Relaxed surfaces of Sm2MgPtO6 (P21/c)

Miller indices refer to the conventional cell with roughly a = 5.5 Å, b = 5.8 Å, c = 9.5 Å, beta = 124.7°. A slab's termination, or an adsorbate's site, needn't be the most stable one. Unless it was free, the lattice is the bulk crystal's, which may come from another functional.

A (11-3) slab (8 Mg, 48 O, 8 Pt and 16 Sm atoms), relaxed in r2SCAN:
80
Lattice="7.8487 0 0 0.4032 11.0413 0 0 0 26.0513" pbc="T T F"
O 3.896 7.28 7.841
O 3.852 1.945 7.886
O 7.857 3.577 7.939
O 0.561 9.194 8.048
O 5.951 0.248 8.37
Sm 5.999 2.636 8.696
Sm 1.899 2.73 8.819
Pt 4.042 0.244 8.886
Mg 8.041 5.346 8.865
Pt 4.21 5.698 8.899
O 2.268 5.057 8.974
O 6.19 6.155 8.986
Sm 6.529 8.429 9.01
Sm 2.41 8.502 9.039
Mg 0.403 10.925 9.004
O 2.011 0.19 9.332
O 4.566 9.44 9.808
O 4.689 3.984 10.037
O 0.788 7.122 10.023
O 7.552 1.632 10.084
O 4.349 1.023 10.641
O 3.944 6.559 10.628
O 7.67 9.852 10.573
O 7.836 4.491 10.688
O 2.165 2.83 11.092
Sm 2.062 5.343 11.425
Sm 5.905 5.408 11.508
Mg 4.147 2.837 11.647
O 6.328 7.734 11.646
Mg 4.362 8.387 11.583
O 2.365 8.906 11.579
Sm 2.377 0.161 11.736
Pt 0.231 2.769 11.68
Pt 0.428 8.295 11.655
Sm 6.217 0.274 11.952
O 6.128 2.77 12.227
O 0.49 1.052 12.714
O 4.85 9.991 12.741
O 3.841 4.505 12.756
O 0.971 6.776 12.869
O 3.601 1.6 13.183
O 0.732 3.871 13.296
O 4.083 7.324 13.337
O 7.975 9.426 13.31
O 6.293 5.606 13.824
Sm 6.205 8.102 14.1
Sm 2.196 8.215 14.315
Pt 4.145 0.081 14.396
O 6.094 0.642 14.405
Mg 0.425 5.539 14.405
Pt 4.342 5.607 14.372
Sm 6.517 2.968 14.544
O 2.611 10.512 14.472
Mg 0.614 11.031 14.468
Sm 2.51 3.034 14.626
O 2.408 5.546 14.959
O 0.629 1.817 15.424
O 4.585 3.885 15.364
O 8.072 7.353 15.41
O 5.155 9.566 15.478
O 3.785 1.254 16.029
O 7.733 4.392 16.015
O 4.869 6.744 15.967
O 0.41 9.978 16.243
O 2.562 8.186 16.72
Mg 4.573 8.493 17.047
Sm 2.566 10.916 17.012
Sm 6.296 10.989 17.042
O 6.231 2.221 17.065
O 2.305 3.319 17.077
Pt 0.363 2.678 17.153
Mg 4.38 3.03 17.187
Sm 2.674 5.646 17.232
Pt 0.53 8.132 17.165
Sm 6.423 5.741 17.356
O 6.471 8.129 17.682
O 4.414 10.223 18.004
O 4.564 4.799 18.113
O 0.676 1.096 18.21
O 0.721 6.431 18.165

A (111) slab (8 Mg, 48 O, 8 Pt and 16 Sm atoms), relaxed in r2SCAN:
80
Lattice="7.8487 0 0 -0.4613 10.9977 0 0 0 26.8692" pbc="T T F"
O 0.188 1.429 7.922
O 7.211 9.787 8.153
O 3.825 0.861 8.338
O 0.183 4.537 8.362
Sm 6.02 0.428 8.779
O 5.887 2.85 8.909
Sm 1.81 0.219 8.981
Pt -0.027 2.77 9.344
O 5.613 7.655 9.306
Pt -0.29 8.332 9.313
O 1.733 8.828 9.314
Mg 3.986 2.578 9.356
Mg 3.703 8.371 9.414
Sm 6.189 5.349 9.517
O 1.987 2.747 9.823
Sm 1.814 5.152 9.75
O 4.078 4.559 10.11
O 4.376 9.881 10.431
O 7.468 1.106 10.492
O 0.243 6.649 10.453
O 3.323 7.09 10.909
O 7.437 4.003 10.951
O 4.389 1.69 11.091
O 7.356 9.094 11.112
O 1.714 10.972 11.393
Sm 1.616 8.442 11.818
Sm 5.356 8.323 11.942
Pt 3.885 5.442 11.978
O 5.819 6.019 12.006
Pt 3.673 10.941 12.015
Mg -0.259 10.952 12.032
O 1.947 4.858 12.076
Sm 2.367 2.523 12.168
Sm 6.246 2.48 12.226
Mg -0.063 5.513 12.171
O 5.598 10.925 12.661
O 4.422 3.797 13.04
O 0.424 1.689 13.137
O 3.381 9.236 13.128
O 0.552 7.038 13.286
O 3.531 1.051 13.583
O 3.658 6.4 13.732
O 0.24 9.85 13.741
O 7.509 4.292 13.83
O 5.871 8.161 14.208
Sm 5.685 5.61 14.643
Mg 4.146 2.576 14.698
Sm 1.715 5.566 14.701
O 2.136 3.231 14.793
Mg 3.88 8.135 14.837
O 6.112 2.07 14.864
Pt 0.197 2.647 14.892
Pt -0.052 8.146 14.854
Sm 6.114 10.764 14.927
Sm 2.005 10.645 15.051
O 1.907 8.115 15.476
O 7.542 6.399 15.778
O 4.113 9.992 15.757
O 4.494 4.087 15.918
O 0.759 0.999 15.96
O 3.84 1.44 16.417
O 4.464 6.983 16.378
O 7.093 9.206 16.438
O 0.005 3.53 16.759
O 2.095 5.342 17.047
Sm 2.268 2.937 17.119
Sm 5.742 2.74 17.352
Pt 4.109 5.319 17.525
Mg 0.096 5.511 17.513
Mg -0.082 10.716 17.456
O 6.318 0.434 17.563
O 1.888 10.259 17.555
Pt 3.911 10.755 17.557
Sm 2.272 7.87 17.888
O 6.044 5.239 17.961
Sm 5.911 7.661 18.09
O 3.899 3.552 18.507
O 0.257 7.228 18.531
O 4.259 9.3 18.716
O 3.894 6.66 18.947

A (010) slab (4 Mg, 24 O, 4 Pt and 8 Sm atoms), relaxed in r2SCAN:
40
Lattice="5.3949 0 0 -0.0423 7.7469 0 0 0 26.3116" pbc="T T F"
O 3.615 3.645 7.921
O 3.44 0.077 7.983
O 0.484 1.922 8.625
Sm 2.745 5.798 8.607
Mg 5.21 0.081 8.912
Pt 5.307 3.792 8.929
O 4.939 5.791 9.04
Sm 2.715 1.855 9.098
O 1.614 4.263 10.017
O 1.563 7.3 10.066
O 4.362 0.444 10.671
O 4.508 3.631 10.697
Sm 0.146 5.837 11.358
O 2.17 1.939 11.467
Pt 2.715 0.026 11.727
Mg 2.683 3.87 11.7
O 3.25 5.842 11.881
Sm 5.356 1.934 12.15
O 1.071 4.317 12.916
O 1.068 7.361 12.907
O 3.789 0.443 13.396
O 3.786 3.487 13.404
Sm 2.637 5.808 14.162
O 0.574 1.969 14.431
Pt -0.003 3.899 14.585
Mg -0.035 7.743 14.611
O 4.846 5.813 14.845
Sm 2.865 1.964 14.954
O 1.644 4.317 15.641
O 1.79 7.504 15.614
O 4.281 3.426 16.246
O 4.332 0.389 16.295
Sm -0.003 5.729 17.214
O 2.263 1.918 17.272
Mg 2.492 3.954 17.4
Pt 2.589 7.666 17.382
Sm 0.069 1.924 17.704
O 3.161 5.795 17.687
O 0.721 3.951 18.329
O 0.896 7.518 18.39

A (10-1) slab (4 Mg, 24 O, 4 Pt and 8 Sm atoms), relaxed in r2SCAN:
40
Lattice="5.7006 0 0 0 7.747 0 0 0 25.6753" pbc="T T F"
O 1.851 3.941 7.921
O 2.052 7.484 7.933
O 0.169 1.86 8.294
Sm 3.06 5.709 8.724
Sm 2.508 1.774 8.776
Pt 0.076 3.742 8.798
Mg 0.226 7.654 8.796
O 5.433 5.76 9.177
O 3.992 3.406 9.811
O 4.08 0.392 9.929
O 1.158 0.464 10.497
O 0.936 3.666 10.549
O 2.592 5.835 10.912
Sm 5.25 1.936 11.367
Pt 2.829 0.006 11.502
Mg 2.833 3.883 11.481
Sm 0.282 5.842 11.552
O 2.991 1.936 12.057
O 4.489 4.342 12.587
O 4.48 7.327 12.588
O 1.629 4.337 13.087
O 1.638 7.322 13.088
O 0.141 1.982 13.619
Sm 3.132 5.822 14.123
Mg 5.684 0.035 14.195
Pt 5.679 3.911 14.174
Sm 2.4 1.981 14.308
O 5.442 5.83 14.763
O 3.786 0.252 15.127
O 4.008 3.453 15.178
O 1.23 3.525 15.746
O 1.141 0.511 15.864
O 2.583 5.905 16.498
Pt 2.926 0.176 16.877
Sm 5.358 2.144 16.899
Mg 3.077 4.011 16.879
Sm 0.21 5.955 16.952
O 3.02 2.057 17.381
O 4.902 4.181 17.742
O 4.701 7.723 17.754

A (011) slab (12 Mg, 72 O, 12 Pt and 24 Sm atoms), relaxed in r2SCAN:
120
Lattice="10.7897 0 0 5.3526 9.6183 0 0 0 29.2344" pbc="T T F"
Mg 10.93 6.025 8.108
O 9.528 9.508 8.288
Mg 3.065 1.434 8.38
O 9.788 0.535 8.519
O 3.647 3.187 8.604
O 11.829 4.496 8.675
Sm 13.773 8.271 8.679
O 8.373 3.103 8.77
O 6.408 5.036 9.041
O 9.209 5.953 8.953
O 3.512 6.061 8.95
O 11.521 7.59 9.008
O 5.719 7.838 8.977
Sm 7.946 7.852 9.05
Sm 5.901 2.831 9.124
O 6.992 0.598 9.268
Sm 10.497 2.686 9.259
O 1.647 0.708 9.364
Pt 2.694 4.483 9.884
Pt 10.741 9.247 9.937
Pt 8.076 4.618 10.017
Pt 5.352 9.437 10.083
Sm 5.161 6.277 10.651
O 4.816 1.388 10.793
O 9.145 8.331 10.832
O 14.495 8.474 10.76
Sm 10.676 6.345 11.027
O 10.167 1.432 11.141
O 12.482 3.118 11.117
O 7.053 3.266 11.155
O 4.266 4.209 11.152
O 9.754 4.215 11.159
O 12.863 5.899 11.269
O 7.507 6.134 11.259
Sm 7.929 1.04 11.463
Sm 2.597 1.074 11.574
O 11.788 8.706 11.618
O 6.447 8.743 11.68
Mg 5.344 2.856 12.258
Mg 10.794 2.89 12.33
Mg 13.448 7.637 12.326
Mg 8.011 7.682 12.425
O 4.33 6.643 12.964
O 9.669 6.644 13.044
Sm 2.786 4.616 13.085
Sm 8.111 4.677 13.141
O 13.965 9.356 13.32
O 6.437 1.509 13.418
O 3.699 2.458 13.441
O 8.623 9.341 13.381
O 0.999 1.509 13.509
O 9.072 2.558 13.528
O 5.895 4.308 13.626
O 11.325 4.338 13.616
Sm 5.4 8.996 13.769
Sm 10.857 9.002 13.805
O 12.35 6.985 13.935
O 6.975 6.982 14.008
Pt 2.655 1.172 14.617
Pt 8.05 1.172 14.617
Pt 5.331 5.981 14.617
Pt 10.726 5.981 14.617
O 3.688 4.979 15.227
O 9.103 4.976 15.299
Sm 10.595 2.959 15.429
Sm 5.263 2.966 15.465
O 10.128 7.623 15.618
O 4.767 7.653 15.608
O 4.311 0.834 15.726
O 12.381 9.403 15.706
O 9.663 0.834 15.817
O 6.964 9.503 15.793
O 2.04 2.62 15.853
O 7.488 2.605 15.915
Sm 7.877 7.345 16.15
Sm 13.342 7.284 16.094
O 11.784 5.317 16.19
O 6.333 5.318 16.271
Mg 2.652 4.279 16.809
Mg 8.004 4.325 16.909
Mg 10.659 9.071 16.905
Mg 5.319 9.105 16.977
O 4.216 3.218 17.555
O 9.664 3.256 17.617
Sm 2.713 1.269 17.66
Sm 8.171 1.303 17.772
O 13.946 5.827 17.975
O 8.59 6.062 17.965
O 5.933 0.911 18.093
O 11.699 7.747 18.075
O 6.396 7.752 18.083
O 14.4 8.695 18.079
O 8.971 8.843 18.118
Sm 10.777 5.616 18.208
O 11.284 0.955 18.441
O 12.308 3.63 18.402
O 6.958 3.487 18.474
Sm 5.502 5.684 18.584
Pt 5.311 2.525 19.151
Pt 13.377 7.343 19.217
Pt 10.712 2.714 19.298
Pt 7.969 7.478 19.351
O 3.663 1.635 19.87
O 9.108 1.745 19.966
Sm 10.955 9.275 19.975
Sm 15.552 9.13 20.111
Sm 2.717 4.109 20.185
O 9.932 4.371 20.226
O 4.255 6.925 20.194
O 4.944 4.123 20.257
O 7.151 5.9 20.284
O 12.244 6.008 20.282
O 13.079 8.859 20.465
Sm 7.679 3.69 20.555
O 9.624 7.465 20.559
O 7.016 8.774 20.63
O 6.312 1.808 20.715
Mg 2.246 0.909 20.854
O 11.925 2.453 20.946
Mg 10.523 5.937 21.126
